Relaxed structures: Fm-3m NbN(100) on Cmce LaOS(111)

6 cells of NbN(100) on 1 of LaOS(111), with [01-3] along [1-10]; the film is strained by +4.7% and −4.9% in the plane and +0.5% along its normal. The learned potential PET-MAD placed the film on the substrate, for up to three pairs of terminations. DFT then relaxed up to 6 Å on each side of the interface, with the rest of the substrate held and the rest of the film rigid, and the same atoms of each slab alone.

The interface (20 La, 36 N, 36 Nb, 20 O and 20 S atoms), relaxed in r2SCAN+rVV10:
132
Lattice="7.23 0 0 -2.4298 8.0192 0 0 0 46.08" pbc="T T F"
S 1.037 0.34 6.879
La 5.532 1.607 7.468
La 4.297 5.776 7.46
O 4.105 3.44 7.635
O 2.695 7.398 7.691
S 0.323 3.397 8.612
S -0.285 5.408 8.623
S 1.122 0.362 8.976
O 4.75 1.434 9.627
O 3.561 5.484 9.591
La 3.115 3.155 9.794
La 1.873 7.133 9.878
La 6.471 1.983 11.199
La 5.272 5.967 11.206
O 4.768 3.666 11.496
S 0.865 4.639 11.508
O 3.605 7.647 11.545
S 2.067 1.731 12.511
S 0.244 7.747 12.509
O 5.972 1.842 13.486
S 1.459 4.831 13.507
O 4.784 5.812 13.53
La 4.306 3.502 13.864
La 3.091 7.512 13.864
La 0.435 2.33 15.149
La -0.78 6.339 15.149
O 7.187 0.02 15.483
S 3.282 1.001 15.505
O 5.999 3.99 15.526
S 2.674 4.101 16.502
S 2.067 6.105 16.504
S 3.888 1.186 17.5
O -0.016 2.167 17.523
O -1.258 6.217 17.479
La 5.521 3.867 17.857
La 4.306 7.877 17.857
La 1.65 2.694 19.142
La 0.435 6.704 19.142
O 1.198 0.345 19.519
O -0.043 4.394 19.476
S 3.282 5.375 19.498
S 5.103 0.456 20.495
S 4.497 2.46 20.497
O 1.2 2.579 21.484
S 3.894 5.568 21.488
O 0.022 6.552 21.533
La 0.723 0.218 21.834
La -0.486 4.238 21.834
La 2.926 3.07 23.156
La 1.686 7.084 23.192
O 2.455 0.766 23.422
O 1.268 4.739 23.463
S 5.718 1.725 23.584
S 5.048 4.805 24.404
S 4.439 6.807 24.407
La 1.704 0.545 25.646
La 0.502 4.492 25.647
S 6.13 1.845 25.677
O 2.114 2.823 25.827
O 0.828 6.814 25.821
N 4.185 3.486 27.843
N 2.96 7.449 27.835
N 2.513 0.768 28.012
N 1.287 4.769 28.023
Nb 2.194 2.854 28.115
N -1.451 6.138 28.055
Nb 0.956 6.861 28.093
N -0.195 2.139 28.193
Nb 0.1 0.029 28.344
Nb 4.844 1.474 28.251
Nb 3.603 5.476 28.333
Nb -1.096 4.057 28.351
Nb 2.655 0.805 30.175
Nb 4.029 3.409 30.206
Nb 1.43 4.811 30.196
Nb 2.79 7.413 30.203
Nb -0.493 2.045 30.316
Nb -1.685 6.069 30.271
N 0.657 6.77 30.343
N 0.545 0.18 30.444
N 1.894 2.764 30.356
N -0.687 4.176 30.447
N 4.72 1.428 30.512
N 3.522 5.445 30.518
N 2.674 0.814 32.506
N -0.169 2.136 32.522
N 4.211 3.465 32.484
N 1.455 4.822 32.509
N -1.398 6.143 32.507
N 2.986 7.474 32.482
Nb 0.535 0.163 32.684
Nb 4.926 1.494 32.695
Nb 2.046 2.812 32.679
Nb -0.687 4.175 32.684
Nb 3.704 5.502 32.699
Nb 0.816 6.821 32.677
N 0.089 0.033 34.778
Nb 2.295 0.703 34.778
N 4.504 1.37 34.778
Nb -0.52 2.04 34.778
N 1.689 2.707 34.778
Nb 3.895 3.377 34.778
N -1.126 4.043 34.778
Nb 1.08 4.713 34.778
N 3.289 5.38 34.778
Nb -1.735 6.05 34.778
N 0.474 6.716 34.778
Nb 2.68 7.386 34.778
N 2.572 0.788 36.925
N -0.243 2.124 36.925
N 4.172 3.461 36.925
N 1.357 4.798 36.925
N -1.458 6.134 36.925
N 2.957 7.471 36.925
Nb 0.376 0.125 37.083
Nb 4.791 1.462 37.083
Nb 1.976 2.798 37.083
Nb -0.839 4.135 37.083
Nb 3.576 5.471 37.083
Nb 0.762 6.808 37.083
Nb 2.333 0.715 39.019
Nb -0.482 2.051 39.019
Nb 3.933 3.388 39.019
Nb 1.118 4.724 39.019
Nb -1.697 6.061 39.019
Nb 2.718 7.397 39.019
N 0.159 0.055 39.292
N 4.574 1.392 39.292
N 1.759 2.728 39.292
N -1.056 4.065 39.292
N 3.359 5.401 39.292
N 0.544 6.738 39.292

The strained slab of Fm-3m NbN(100) alone (36 N and 36 Nb atoms), relaxed in r2SCAN+rVV10:
72
Lattice="7.23 0 0 -2.4298 8.0192 0 0 0 25.6" pbc="T T F"
N -0.122 2.129 7.027
N -1.3 6.158 7.142
N 2.744 0.847 7.207
N 3.104 7.502 7.166
N 4.252 3.467 7.257
N 1.511 4.81 7.286
Nb 0.603 0.141 7.529
Nb 5.093 1.53 7.463
Nb 1.882 2.742 7.457
Nb -0.787 4.149 7.535
Nb 3.817 5.537 7.493
Nb 0.986 6.86 7.509
Nb -0.091 2.14 9.436
Nb -1.573 6.069 9.441
Nb 2.838 7.425 9.422
Nb 2.498 0.75 9.463
N 4.91 1.474 9.546
N 2.209 2.847 9.537
Nb 4.475 3.531 9.479
Nb 1.411 4.827 9.467
N 0.34 0.079 9.618
N 3.536 5.423 9.609
N 0.666 6.771 9.628
N -0.646 4.18 9.666
N 2.69 0.809 11.696
N -0.071 2.165 11.679
N 4.396 3.501 11.714
N 1.576 4.826 11.706
N -1.328 6.135 11.7
N 3.048 7.474 11.685
Nb 0.512 0.143 11.825
Nb 5.011 1.5 11.865
Nb 2.244 2.848 11.874
Nb -0.539 4.201 11.875
Nb 3.752 5.493 11.863
Nb 0.871 6.809 11.853
N 0.198 0.044 13.954
Nb 2.404 0.715 13.953
N 4.613 1.381 13.954
Nb -0.411 2.051 13.953
N 1.798 2.718 13.954
Nb 4.004 3.388 13.953
N -1.017 4.054 13.954
Nb 1.189 4.724 13.953
N 3.398 5.391 13.954
Nb -1.626 6.061 13.953
N 0.583 6.727 13.954
Nb 2.789 7.397 13.953
N 2.681 0.799 16.101
N -0.133 2.135 16.101
N 4.281 3.472 16.101
N 1.466 4.809 16.101
N -1.348 6.145 16.101
N 3.067 7.482 16.101
Nb 0.486 0.136 16.258
Nb 4.901 1.473 16.258
Nb 2.086 2.809 16.258
Nb -0.729 4.146 16.258
Nb 3.686 5.482 16.258
Nb 0.871 6.819 16.258
Nb 2.442 0.726 18.194
Nb -0.373 2.062 18.194
Nb 4.042 3.399 18.194
Nb 1.227 4.735 18.194
Nb -1.588 6.072 18.194
Nb 2.827 7.409 18.194
N 0.268 0.066 18.468
N 4.683 1.403 18.468
N 1.868 2.739 18.468
N -0.947 4.076 18.468
N 3.468 5.412 18.468
N 0.653 6.749 18.468
